Relaxed structures from a DFT study of S on C's site at the C core of the basal 30° Shockley partial in SiC (P63mc)

They can include metastable forms and reference structures, such as a clean host or a free molecule. Learned potentials proposed many of the starting structures, and made any amorphous part.

The defect in the dipole's cell (C447SSi448, charge +1, net moment 1 μB), relaxed in r2SCAN:
896
Lattice="19.1785 -20.1684 -0.681 18.2296 20.1684 0.7312 0 0 12.3107" pbc="T T T"
Si 20.824 -2.2 0.129
C 15.399 -0.334 0.058
Si 12.055 0.369 0.059
C 17.265 -17.957 0.194
Si 20.823 -17.329 0.198
C 20.9 -5.353 0.24
Si 19.111 -4.73 0.225
C 19.057 -2.835 0.152
C 24.434 -2.8 0.183
Si 15.501 -2.225 0.18
Si 26.21 -2.137 0.196
C 15.549 -15.435 0.286
C 20.881 -15.439 0.251
Si 19.107 -14.807 0.261
C 19.138 -12.912 0.291
C 24.494 -12.915 0.316
Si 15.584 -12.29 0.324
Si 20.921 -12.287 0.292
C 15.593 -10.405 0.323
C 20.932 -10.396 0.302
Si 17.37 -9.774 0.301
Si 22.713 -9.76 0.324
C 17.364 -7.88 0.282
C 22.707 -7.86 0.317
Si 15.587 -7.266 0.297
Si 20.921 -7.244 0.283
C 15.566 -5.378 0.267
Si 13.789 -4.766 0.307
Si 24.476 -4.696 0.277
C 13.744 -2.869 0.259
C 13.805 -12.904 0.364
C 10.257 -10.391 0.428
C 26.287 -10.401 0.385
Si 12.037 -9.779 0.375
C 12.034 -7.893 0.356
Si 10.255 -7.29 0.417
Si 26.285 -7.21 0.392
C 10.253 -5.401 0.431
C 26.282 -5.299 0.358
Si 28.07 -9.765 0.452
C 28.067 -7.855 0.477
Si 8.459 -4.815 0.512
Si 29.895 -4.698 0.544
Si 10.246 -2.555 0.465
C 31.672 -5.351 0.598
C 8.461 -2.924 0.571
C 29.939 -2.802 0.604
C 3.216 -2.844 0.67
Si 4.99 -2.221 0.658
Si 31.752 -2.192 0.691
C 5.067 -0.323 0.749
Si 8.351 0.379 0.74
S 10.254 -0.441 0.789
C 31.878 -0.297 0.839
Si 3.31 0.316 0.777
Si 35.414 0.321 0.84
Si 30.141 0.344 0.911
C 3.415 2.206 0.878
C 8.781 2.176 1.004
C 30.201 2.242 1.026
Si 6.994 2.845 0.951
Si 33.735 2.845 0.963
C 7.068 4.716 1.001
Si 5.283 5.358 0.969
Si 7.107 7.867 1.042
Si 28.479 2.971 1.142
Si 10.696 5.302 1.126
Si 32.015 5.373 1.07
C 10.689 7.213 1.125
C 28.49 4.827 1.163
Si 26.71 5.42 1.24
C 26.708 7.298 1.232
Si 12.473 7.856 1.205
Si 28.487 7.902 1.173
C 12.464 9.754 1.216
Si 24.925 10.396 1.229
C 24.927 12.28 1.226
Si 12.472 12.924 1.249
C 25 2.253 1.314
C 12.5 4.691 1.257
C 23.183 4.753 1.321
Si 16.081 5.352 1.323
Si 21.406 5.373 1.34
C 16.053 7.246 1.281
C 21.384 7.265 1.308
Si 17.829 7.877 1.303
Si 23.154 7.896 1.284
C 17.818 9.766 1.292
C 23.149 9.777 1.267
Si 14.249 10.391 1.262
Si 19.596 10.399 1.293
C 14.253 12.291 1.283
C 19.602 12.293 1.302
Si 17.826 12.915 1.31
Si 23.156 12.907 1.273
C 17.851 14.805 1.342
C 23.172 14.793 1.305
Si 16.078 15.438 1.341
Si 21.405 15.43 1.341
Si 25.077 0.353 1.435
C 14.353 2.186 1.416
C 19.711 2.216 1.423
Si 12.537 2.806 1.363
Si 17.925 2.838 1.421
Si 23.226 2.865 1.369
C 17.868 4.726 1.354
C 16.129 17.334 1.403
Si 17.917 17.964 1.421
C 23.346 -0.297 1.523
Si 19.815 0.321 1.527
C 17.996 19.859 1.499
C 18.065 -0.322 1.563
Si 14.533 0.292 1.61
C 19.924 -17.958 1.724
Si 18.159 -17.328 1.742
C 16.4 -2.849 1.722
C 21.734 -2.823 1.691
Si 18.159 -2.211 1.678
Si 23.505 -2.181 1.686
C 12.789 -0.361 1.693
C 18.211 -15.438 1.795
Si 16.442 -14.806 1.825
Si 21.78 -14.807 1.801
C 21.813 -12.911 1.83
Si 18.249 -12.29 1.835
C 18.26 -10.402 1.839
Si 20.039 -9.767 1.838
C 14.705 -7.893 1.846
C 20.033 -7.872 1.823
Si 18.252 -7.255 1.815
C 18.23 -5.366 1.776
C 23.584 -5.334 1.818
Si 16.449 -4.744 1.788
Si 21.786 -4.718 1.773
C 27.208 -2.721 1.815
Si 12.873 -2.259 1.81
C 16.469 -12.913 1.855
Si 12.923 -12.278 1.914
Si 23.6 -12.286 1.854
C 12.929 -10.4 1.906
C 23.608 -10.392 1.87
Si 14.707 -9.78 1.867
Si 25.392 -9.757 1.915
C 25.388 -7.847 1.92
Si 12.928 -7.29 1.885
Si 23.599 -7.229 1.861
C 12.922 -5.411 1.869
Si 27.192 -4.654 1.903
Si 9.364 -9.779 1.975
C 9.362 -7.899 1.963
Si 7.585 -7.287 2.029
Si 28.966 -7.223 2.034
Si 11.151 -4.828 1.983
C 11.132 -2.945 2.013
C 7.589 -5.41 2.058
C 28.976 -5.318 2.052
Si 5.826 -4.756 2.115
Si 29.052 -2.159 2.144
Si 32.58 -4.722 2.161
C 5.854 -2.861 2.178
C 32.63 -2.825 2.229
Si 7.622 -2.257 2.152
Si 2.34 -2.208 2.222
Si 34.428 -2.201 2.269
C 7.677 -0.351 2.283
C 2.413 -0.312 2.299
Si 0.657 0.32 2.32
Si 5.927 0.304 2.329
Si 27.636 0.55 2.347
C 34.517 -0.306 2.368
Si 32.759 0.329 2.404
Si 4.315 2.836 2.44
C 29.274 -0.294 2.456
C 6.091 2.192 2.458
C 32.842 2.219 2.497
C 4.38 4.725 2.492
Si 9.768 2.741 2.635
Si 31.09 2.861 2.567
C 9.786 4.651 2.629
C 31.123 4.75 2.615
Si 7.992 5.322 2.566
C 8.005 7.228 2.587
C 27.62 2.369 2.705
Si 29.369 5.417 2.695
C 29.376 7.295 2.704
Si 9.791 7.854 2.655
C 9.787 9.757 2.68
Si 11.569 10.395 2.746
Si 25.853 2.918 2.824
C 25.827 4.791 2.797
Si 13.4 5.336 2.799
Si 24.055 5.397 2.844
C 13.376 7.233 2.759
C 18.722 7.256 2.848
C 24.043 7.282 2.821
Si 15.156 7.869 2.809
Si 20.494 7.885 2.845
Si 25.817 7.901 2.778
C 15.144 9.76 2.806
C 20.486 9.771 2.83
C 25.815 9.777 2.76
Si 16.926 10.395 2.829
Si 22.261 10.401 2.811
C 11.569 12.301 2.773
C 16.931 12.291 2.844
C 22.266 12.291 2.814
Si 15.152 12.916 2.832
Si 20.493 12.914 2.842
C 11.601 2.129 2.879
C 22.36 2.23 2.927
Si 15.252 2.828 2.946
Si 20.583 2.848 2.948
C 15.195 4.715 2.863
C 20.529 4.736 2.891
Si 18.749 5.362 2.886
C 15.177 14.807 2.864
C 20.514 14.802 2.874
Si 18.745 15.436 2.891
C 18.791 17.33 2.949
C 26.056 -0.247 2.989
Si 22.452 0.336 3.042
C 17.048 2.206 2.971
C 15.45 -0.339 3.137
C 20.706 -0.311 3.086
Si 17.183 0.312 3.09
C 19.057 -2.835 3.232
Si 20.822 -2.199 3.208
C 17.265 -17.956 3.272
Si 20.821 -17.328 3.278
C 20.88 -15.438 3.33
Si 19.106 -14.807 3.34
C 15.577 -5.384 3.344
C 20.9 -5.354 3.319
Si 19.111 -4.731 3.304
C 13.771 -2.88 3.333
C 24.45 -2.787 3.259
Si 15.518 -2.228 3.257
Si 26.238 -2.117 3.28
Si 11.804 0.243 3.262
C 15.55 -15.434 3.364
C 13.805 -12.905 3.442
C 19.137 -12.912 3.37
C 24.496 -12.919 3.393
Si 15.584 -12.292 3.402
Si 20.921 -12.287 3.371
C 15.595 -10.408 3.4
C 20.931 -10.397 3.381
Si 17.371 -9.775 3.379
Si 22.713 -9.761 3.403
C 12.036 -7.902 3.434
C 17.368 -7.883 3.36
C 22.707 -7.861 3.395
Si 15.591 -7.27 3.375
Si 20.921 -7.244 3.361
C 26.284 -5.299 3.434
Si 13.802 -4.774 3.386
Si 24.481 -4.689 3.354
C 10.256 -10.392 3.506
C 26.287 -10.401 3.463
Si 12.038 -9.783 3.453
Si 28.07 -9.765 3.529
Si 10.251 -7.309 3.495
Si 26.286 -7.21 3.469
C 10.246 -5.442 3.508
C 28.067 -7.855 3.554
Si 8.476 -4.8 3.592
Si 29.893 -4.7 3.627
Si 10.237 -2.341 3.61
C 31.672 -5.351 3.676
C 8.473 -2.917 3.652
C 3.208 -2.846 3.747
C 29.935 -2.804 3.694
Si 4.978 -2.222 3.737
Si 31.747 -2.187 3.776
C 5.032 -0.325 3.831
C 31.858 -0.294 3.935
Si 3.293 0.317 3.855
Si 8.576 0.265 3.871
Si 35.416 0.322 3.918
Si 30.101 0.352 4.006
C 3.41 2.207 3.958
Si 7.02 2.81 4.033
Si 33.735 2.846 4.04
Si 5.29 5.35 4.047
C 10.217 -0.516 4.139
C 8.802 2.139 4.094
C 30.204 2.24 4.11
C 7.076 4.699 4.08
Si 32.016 5.373 4.148
Si 7.108 7.866 4.121
Si 28.474 2.927 4.229
C 28.485 4.803 4.245
Si 10.7 5.302 4.199
C 10.69 7.213 4.201
C 12.503 4.686 4.322
Si 26.712 5.414 4.319
C 26.708 7.294 4.31
Si 12.474 7.857 4.282
Si 28.486 7.903 4.251
C 12.464 9.755 4.293
C 23.148 9.776 4.345
Si 14.249 10.391 4.339
Si 24.925 10.395 4.308
C 24.926 12.278 4.305
Si 12.472 12.924 4.327
C 25 2.262 4.389
Si 12.542 2.794 4.413
Si 23.227 2.866 4.445
C 17.868 4.727 4.433
C 23.183 4.754 4.398
Si 16.082 5.352 4.401
Si 21.406 5.373 4.418
C 16.053 7.247 4.359
C 21.383 7.265 4.386
Si 17.83 7.877 4.381
Si 23.153 7.895 4.362
C 17.818 9.766 4.37
Si 19.596 10.399 4.371
C 14.253 12.291 4.361
C 19.602 12.292 4.38
Si 17.826 12.915 4.388
Si 23.155 12.905 4.35
C 17.851 14.804 4.42
C 23.169 14.79 4.382
Si 16.078 15.438 4.419
Si 21.402 15.429 4.419
Si 25.116 0.37 4.496
C 14.363 2.189 4.483
C 19.712 2.216 4.503
Si 17.926 2.838 4.5
C 16.129 17.333 4.48
Si 17.916 17.964 4.499
C 23.366 -0.288 4.584
Si 14.554 0.294 4.647
Si 19.815 0.321 4.611
C 17.997 19.859 4.579
C 12.86 -0.374 4.717
C 18.067 -0.321 4.651
C 19.924 -17.958 4.804
Si 18.158 -17.328 4.821
Si 21.788 -4.716 4.85
C 16.403 -2.849 4.806
C 21.738 -2.82 4.767
Si 18.161 -2.211 4.76
Si 23.51 -2.173 4.76
C 18.211 -15.439 4.874
Si 16.442 -14.806 4.904
Si 21.782 -14.808 4.879
C 16.469 -12.913 4.934
C 21.814 -12.912 4.908
Si 18.249 -12.29 4.914
Si 23.603 -12.29 4.931
C 18.26 -10.403 4.918
C 23.609 -10.395 4.948
Si 14.709 -9.783 4.944
Si 20.039 -9.768 4.917
C 14.71 -7.899 4.923
C 20.033 -7.873 4.902
Si 18.252 -7.256 4.893
Si 23.599 -7.229 4.937
C 12.935 -5.428 4.942
C 18.231 -5.367 4.856
C 23.585 -5.334 4.893
Si 16.451 -4.744 4.868
C 27.199 -2.731 4.896
Si 12.887 -2.27 4.871
Si 12.924 -12.279 4.992
C 12.93 -10.401 4.985
Si 25.393 -9.757 4.992
C 9.361 -7.904 5.045
C 25.389 -7.846 4.998
Si 12.935 -7.297 4.96
Si 11.161 -4.853 5.023
Si 27.189 -4.657 4.982
C 11.176 -3.021 5.024
Si 9.363 -9.781 5.056
Si 7.586 -7.284 5.106
Si 28.965 -7.224 5.112
C 7.589 -5.407 5.131
C 28.973 -5.322 5.13
Si 5.825 -4.758 5.19
Si 32.581 -4.723 5.238
Si 7.599 -2.252 5.214
Si 29.022 -2.148 5.223
C 5.84 -2.869 5.252
C 32.635 -2.828 5.305
Si 2.341 -2.209 5.302
Si 34.43 -2.201 5.346
C 7.607 -0.359 5.32
C 2.415 -0.313 5.385
C 34.524 -0.306 5.444
Si 0.657 0.319 5.402
Si 5.916 0.304 5.387
C 29.161 -0.263 5.516
Si 32.77 0.331 5.473
C 6.093 2.189 5.534
Si 4.322 2.835 5.517
C 32.846 2.22 5.575
Si 31.094 2.863 5.641
C 4.383 4.723 5.569
Si 8 5.314 5.64
Si 9.8 2.741 5.691
C 9.796 4.652 5.704
C 31.125 4.751 5.692
C 8.007 7.223 5.664
Si 9.792 7.853 5.731
C 27.591 2.373 5.778
Si 29.37 5.419 5.764
C 13.375 7.232 5.835
C 29.376 7.296 5.779
C 9.787 9.756 5.757
C 25.814 9.775 5.838
Si 11.569 10.394 5.823
C 10.251 -0.523 5.902
C 11.643 2.152 5.941
Si 25.838 2.928 5.899
C 15.193 4.714 5.941
C 25.821 4.798 5.877
Si 13.398 5.332 5.872
Si 24.051 5.4 5.922
C 18.722 7.256 5.926
C 24.041 7.284 5.899
Si 15.155 7.868 5.886
Si 20.495 7.884 5.923
Si 25.816 7.9 5.855
C 15.144 9.759 5.884
C 20.486 9.771 5.908
Si 16.925 10.395 5.907
Si 22.261 10.401 5.889
C 11.569 12.3 5.85
C 16.931 12.291 5.922
C 22.267 12.291 5.893
Si 15.152 12.915 5.909
Si 20.493 12.914 5.92
C 15.178 14.806 5.942
C 25.949 -0.285 6.045
C 17.044 2.206 6.049
C 22.364 2.23 6.006
Si 15.248 2.826 6.018
Si 20.584 2.848 6.027
C 20.53 4.736 5.969
Si 18.749 5.362 5.964
C 20.514 14.801 5.953
Si 18.745 15.436 5.97
C 18.79 17.33 6.029
Si 22.465 0.336 6.113
Si 27.591 0.554 6.141
C 15.424 -0.334 6.218
C 20.716 -0.311 6.164
Si 11.886 0.262 6.162
Si 17.167 0.312 6.173
C 19.06 -2.835 6.312
C 24.434 -2.8 6.339
Si 15.509 -2.223 6.337
Si 20.826 -2.199 6.287
C 17.264 -17.957 6.351
Si 20.825 -17.33 6.355
C 15.549 -15.435 6.443
C 20.882 -15.441 6.408
Si 19.108 -14.808 6.417
C 19.139 -12.913 6.448
Si 20.923 -12.288 6.449
C 17.366 -7.882 6.439
Si 20.921 -7.244 6.439
C 15.572 -5.381 6.423
C 20.901 -5.354 6.396
Si 19.112 -4.73 6.383
Si 24.476 -4.696 6.433
C 13.761 -2.872 6.416
Si 26.21 -2.137 6.351
C 13.804 -12.905 6.521
C 24.5 -12.926 6.471
Si 15.584 -12.291 6.481
C 15.594 -10.406 6.481
C 20.932 -10.398 6.459
C 26.287 -10.403 6.54
Si 12.038 -9.781 6.531
Si 17.371 -9.774 6.458
Si 22.714 -9.761 6.48
C 12.035 -7.898 6.511
C 22.708 -7.861 6.473
Si 15.588 -7.267 6.452
Si 26.285 -7.21 6.548
C 26.282 -5.299 6.514
Si 13.795 -4.766 6.46
Si 10.259 -2.331 6.491
C 10.257 -10.394 6.585
Si 28.07 -9.766 6.607
C 28.067 -7.855 6.633
Si 10.253 -7.299 6.572
C 10.249 -5.43 6.575
Si 8.481 -4.791 6.657
Si 29.895 -4.699 6.699
C 8.491 -2.909 6.7
C 31.672 -5.351 6.753
C 3.213 -2.845 6.827
C 29.939 -2.802 6.76
Si 4.988 -2.222 6.813
Si 31.752 -2.192 6.847
Si 8.669 0.242 6.765
C 5.057 -0.327 6.915
Si 3.309 0.315 6.94
C 31.878 -0.297 6.994
Si 35.413 0.321 6.998
C 3.417 2.204 7.036
Si 30.141 0.344 7.067
Si 7.047 2.789 7.099
Si 33.734 2.845 7.119
Si 5.299 5.341 7.123
C 8.85 2.112 7.151
C 30.201 2.242 7.182
C 7.088 4.685 7.155
Si 32.015 5.373 7.226
Si 7.109 7.863 7.197
Si 28.479 2.971 7.298
C 28.49 4.827 7.319
Si 10.7 5.303 7.276
C 10.69 7.214 7.279
Si 28.487 7.901 7.329
C 12.503 4.693 7.403
Si 26.71 5.419 7.396
C 16.053 7.246 7.437
C 26.708 7.297 7.388
Si 12.473 7.856 7.359
Si 23.154 7.896 7.44
C 12.464 9.754 7.371
C 17.818 9.765 7.448
C 23.149 9.776 7.423
Si 14.249 10.391 7.417
Si 19.596 10.399 7.449
Si 24.925 10.396 7.385
C 14.253 12.291 7.438
C 24.927 12.28 7.383
Si 12.472 12.924 7.404
Si 23.156 12.906 7.429
C 25 2.253 7.47
Si 12.541 2.803 7.483
Si 23.226 2.865 7.526
C 17.867 4.726 7.51
C 23.183 4.753 7.477
Si 16.08 5.352 7.478
Si 21.406 5.373 7.496
C 21.384 7.265 7.464
Si 17.829 7.877 7.458
C 19.602 12.292 7.458
Si 17.826 12.915 7.466
C 17.85 14.804 7.499
C 23.171 14.791 7.461
Si 16.078 15.438 7.497
Si 21.405 15.43 7.497
Si 25.077 0.353 7.592
C 14.354 2.192 7.562
C 19.71 2.216 7.58
Si 17.924 2.838 7.576
C 16.128 17.333 7.559
Si 17.915 17.964 7.578
C 18.064 -0.322 7.725
C 23.347 -0.297 7.68
Si 14.491 0.3 7.715
Si 19.814 0.321 7.687
C 17.993 19.859 7.659
C 21.735 -2.823 7.848
Si 18.157 -2.211 7.837
Si 23.506 -2.181 7.843
C 12.734 -0.355 7.772
C 19.925 -17.959 7.88
Si 18.16 -17.328 7.897
C 18.229 -5.366 7.933
Si 16.447 -4.742 7.944
Si 21.787 -4.718 7.929
C 16.397 -2.847 7.883
Si 12.848 -2.243 7.936
C 18.211 -15.439 7.951
Si 16.442 -14.806 7.981
Si 21.787 -14.813 7.955
C 16.469 -12.913 8.011
C 21.817 -12.915 7.985
Si 18.25 -12.29 7.991
Si 23.604 -12.292 8.007
C 18.26 -10.402 7.996
C 23.609 -10.396 8.025
Si 14.705 -9.776 8.022
Si 20.039 -9.767 7.994
C 14.7 -7.886 8
C 20.032 -7.872 7.979
Si 12.921 -7.277 8.036
Si 18.251 -7.254 7.971
Si 23.599 -7.229 8.016
C 12.908 -5.393 8.017
C 23.584 -5.334 7.974
C 27.208 -2.721 7.971
Si 12.923 -12.277 8.07
C 12.928 -10.399 8.063
Si 9.364 -9.777 8.133
Si 25.393 -9.758 8.069
C 9.362 -7.898 8.121
C 25.389 -7.847 8.076
Si 11.132 -4.785 8.082
Si 27.192 -4.654 8.059
C 11.102 -2.889 8.072
Si 7.588 -7.28 8.181
Si 28.966 -7.223 8.19
C 7.596 -5.401 8.205
C 28.976 -5.318 8.207
Si 5.834 -4.753 8.264
Si 32.58 -4.722 8.316
C 5.869 -2.859 8.324
Si 7.65 -2.258 8.274
Si 29.052 -2.159 8.3
C 32.63 -2.826 8.385
Si 2.343 -2.209 8.378
Si 34.427 -2.201 8.425
C 7.785 -0.366 8.356
Si 6.003 0.293 8.438
C 2.414 -0.314 8.459
C 34.515 -0.306 8.525
Si 0.658 0.319 8.478
Si 27.636 0.55 8.503
C 29.274 -0.294 8.611
Si 32.758 0.329 8.56
C 6.12 2.178 8.607
Si 4.336 2.825 8.59
C 4.391 4.715 8.646
C 32.842 2.219 8.653
Si 31.09 2.861 8.723
Si 8 5.313 8.716
C 8.007 7.223 8.742
Si 9.792 2.736 8.766
C 9.793 4.649 8.781
C 31.123 4.75 8.771
Si 9.791 7.853 8.809
C 9.787 9.756 8.835
C 27.62 2.369 8.861
Si 13.398 5.337 8.948
Si 29.369 5.417 8.85
C 13.375 7.234 8.914
C 29.376 7.295 8.86
Si 25.817 7.902 8.933
C 25.815 9.777 8.916
Si 11.569 10.394 8.901
C 11.569 12.3 8.928
C 11.632 2.166 9.021
Si 25.853 2.918 8.98
C 15.192 4.714 9.018
C 20.528 4.736 9.047
C 25.827 4.791 8.953
Si 18.748 5.362 9.042
Si 24.055 5.397 8.999
C 18.721 7.256 9.004
C 24.043 7.282 8.976
Si 15.156 7.869 8.964
Si 20.494 7.885 9.001
C 15.144 9.76 8.962
C 20.485 9.771 8.986
Si 16.925 10.395 8.985
Si 22.261 10.402 8.967
C 16.931 12.291 9
C 22.267 12.291 8.97
Si 15.151 12.915 8.987
Si 20.493 12.914 8.998
C 15.177 14.807 9.02
C 20.515 14.802 9.03
Si 18.746 15.435 9.047
C 26.057 -0.247 9.145
C 17.041 2.205 9.125
C 22.359 2.23 9.084
Si 15.246 2.827 9.093
Si 20.581 2.848 9.104
C 18.792 17.33 9.106
C 20.705 -0.312 9.244
Si 17.156 0.311 9.239
Si 22.452 0.335 9.199
C 15.401 -0.335 9.275
Si 11.831 0.292 9.27
C 17.265 -17.957 9.427
Si 20.827 -17.331 9.43
C 19.056 -2.835 9.389
C 24.451 -2.787 9.415
Si 15.495 -2.225 9.407
Si 20.821 -2.199 9.365
Si 26.239 -2.117 9.435
C 15.55 -15.434 9.519
C 20.883 -15.442 9.484
Si 19.108 -14.808 9.494
C 19.139 -12.913 9.525
C 24.498 -12.922 9.549
Si 20.923 -12.288 9.525
C 20.932 -10.397 9.536
Si 17.369 -9.773 9.534
C 17.363 -7.879 9.515
Si 15.585 -7.263 9.529
Si 20.92 -7.244 9.516
C 15.564 -5.375 9.499
C 20.899 -5.354 9.475
Si 13.786 -4.758 9.533
Si 19.11 -4.73 9.46
Si 24.482 -4.689 9.51
C 13.736 -2.861 9.484
C 13.805 -12.904 9.598
Si 15.584 -12.289 9.558
C 15.593 -10.404 9.556
C 26.287 -10.402 9.618
Si 12.037 -9.777 9.608
Si 22.713 -9.761 9.556
C 12.034 -7.891 9.588
C 22.707 -7.861 9.55
Si 10.255 -7.287 9.643
Si 26.286 -7.21 9.624
C 10.251 -5.406 9.646
C 26.284 -5.299 9.59
C 10.257 -10.389 9.662
Si 28.07 -9.766 9.684
C 28.067 -7.855 9.71
Si 8.474 -4.791 9.74
Si 10.234 -2.329 9.654
C 10.244 -0.501 9.659
C 31.672 -5.351 9.831
Si 29.893 -4.7 9.782
C 8.478 -2.912 9.8
C 29.935 -2.804 9.85
C 3.221 -2.843 9.901
Si 4.998 -2.224 9.882
Si 31.746 -2.187 9.931
C 5.079 -0.327 9.958
Si 3.319 0.313 9.999
Si 8.633 0.277 9.972
C 31.858 -0.294 10.09
Si 35.416 0.321 10.074
C 3.422 2.203 10.108
Si 30.1 0.352 10.162
C 8.828 2.14 10.243
Si 7.035 2.806 10.18
Si 33.735 2.846 10.195
C 7.082 4.695 10.234
Si 5.295 5.346 10.201
C 30.203 2.24 10.266
Si 32.016 5.373 10.303
Si 7.109 7.865 10.274
Si 28.474 2.928 10.384
C 28.485 4.803 10.401
Si 10.698 5.303 10.353
C 10.689 7.213 10.357
Si 12.473 7.856 10.438
Si 28.487 7.905 10.407
C 12.464 9.754 10.449
C 25 2.262 10.544
C 12.503 4.698 10.481
Si 26.712 5.415 10.474
C 16.052 7.246 10.515
C 21.384 7.266 10.541
C 26.709 7.295 10.465
Si 17.829 7.877 10.536
Si 23.154 7.896 10.517
C 17.818 9.765 10.526
C 23.149 9.777 10.5
Si 14.249 10.391 10.494
Si 19.596 10.399 10.527
Si 24.926 10.398 10.461
C 14.252 12.291 10.516
C 19.602 12.292 10.536
C 24.928 12.281 10.458
Si 12.472 12.923 10.482
Si 17.826 12.915 10.544
Si 23.157 12.908 10.505
C 23.174 14.794 10.535
C 14.355 2.192 10.641
Si 12.545 2.817 10.556
Si 23.227 2.866 10.6
C 17.866 4.725 10.588
C 23.183 4.754 10.553
Si 16.079 5.351 10.556
Si 21.406 5.374 10.573
C 17.851 14.804 10.576
Si 16.079 15.438 10.574
Si 21.407 15.431 10.573
C 16.13 17.333 10.636
C 23.367 -0.289 10.739
Si 25.116 0.37 10.652
C 19.707 2.215 10.658
Si 17.921 2.837 10.655
Si 17.917 17.964 10.655
C 17.997 19.859 10.735
C 18.05 -0.322 10.8
Si 14.525 0.301 10.792
Si 19.806 0.32 10.763
C 21.738 -2.82 10.921
Si 18.152 -2.211 10.912
Si 23.51 -2.174 10.915
C 12.775 -0.36 10.855
C 19.927 -17.959 10.956
Si 18.16 -17.329 10.974
C 18.212 -15.439 11.028
Si 21.782 -14.808 11.033
Si 18.249 -7.254 11.048
C 18.226 -5.365 11.01
C 23.585 -5.334 11.048
Si 16.443 -4.741 11.021
Si 21.788 -4.716 11.005
C 16.388 -2.845 10.957
Si 12.863 -2.255 11.03
Si 16.442 -14.806 11.058
C 16.469 -12.913 11.088
C 21.814 -12.912 11.063
Si 12.924 -12.276 11.147
Si 18.25 -12.29 11.068
Si 23.601 -12.287 11.084
C 12.928 -10.397 11.139
C 18.259 -10.402 11.072
C 23.609 -10.393 11.102
Si 14.706 -9.777 11.099
Si 20.038 -9.767 11.071
Si 25.393 -9.757 11.147
C 14.702 -7.889 11.079
C 20.031 -7.871 11.057
Si 12.926 -7.283 11.114
Si 23.599 -7.229 11.092
C 12.917 -5.402 11.096
Si 27.19 -4.657 11.137
C 27.199 -2.731 11.052
Si 9.366 -9.773 11.209
C 9.366 -7.888 11.197
C 25.389 -7.846 11.153
Si 11.145 -4.819 11.168
C 11.124 -2.931 11.184
Si 7.586 -7.284 11.258
Si 28.965 -7.224 11.268
C 7.59 -5.407 11.284
C 28.973 -5.322 11.286
Si 5.827 -4.755 11.344
Si 32.581 -4.724 11.393
C 5.857 -2.861 11.408
Si 7.623 -2.255 11.363
Si 29.022 -2.148 11.379
C 32.635 -2.828 11.46
Si 2.347 -2.208 11.454
Si 34.43 -2.201 11.501
C 2.428 -0.312 11.53
C 7.671 -0.349 11.464
Si 5.93 0.303 11.516
C 34.523 -0.306 11.599
Si 0.664 0.319 11.552
Si 32.77 0.33 11.628
C 29.161 -0.263 11.672
C 6.097 2.191 11.685
C 32.846 2.22 11.73
Si 4.319 2.835 11.668
C 4.383 4.723 11.724
Si 9.775 2.747 11.845
Si 31.094 2.863 11.797
C 31.125 4.751 11.847
Si 7.995 5.321 11.794
C 8.006 7.226 11.82
C 27.591 2.373 11.934
C 9.793 4.652 11.863
Si 29.37 5.42 11.919
C 29.377 7.297 11.934
Si 9.792 7.854 11.887
C 9.787 9.756 11.913
C 25.822 4.798 12.032
Si 13.397 5.333 12.032
C 13.374 7.231 11.993
Si 15.155 7.868 12.042
Si 25.818 7.903 12.01
C 15.143 9.759 12.039
C 25.816 9.78 11.993
Si 11.569 10.394 11.979
Si 22.262 10.402 12.044
C 11.569 12.3 12.006
C 22.267 12.292 12.047
C 11.641 2.177 12.103
Si 25.838 2.929 12.054
C 15.19 4.713 12.098
C 20.53 4.736 12.123
Si 18.749 5.362 12.119
Si 24.052 5.401 12.077
C 18.722 7.256 12.081
C 24.042 7.285 12.054
Si 20.495 7.885 12.078
C 20.486 9.771 12.064
Si 16.925 10.395 12.062
C 16.931 12.291 12.077
Si 15.152 12.915 12.065
Si 20.493 12.915 12.075
C 15.178 14.806 12.097
C 20.516 14.803 12.107
Si 18.746 15.436 12.124
C 25.949 -0.285 12.2
C 17.039 2.205 12.206
C 22.363 2.23 12.16
Si 15.244 2.826 12.179
Si 20.583 2.848 12.181
C 18.795 17.331 12.183
C 20.713 -0.312 12.315
Si 17.157 0.311 12.324
Si 22.463 0.336 12.266
Si 27.591 0.554 12.297
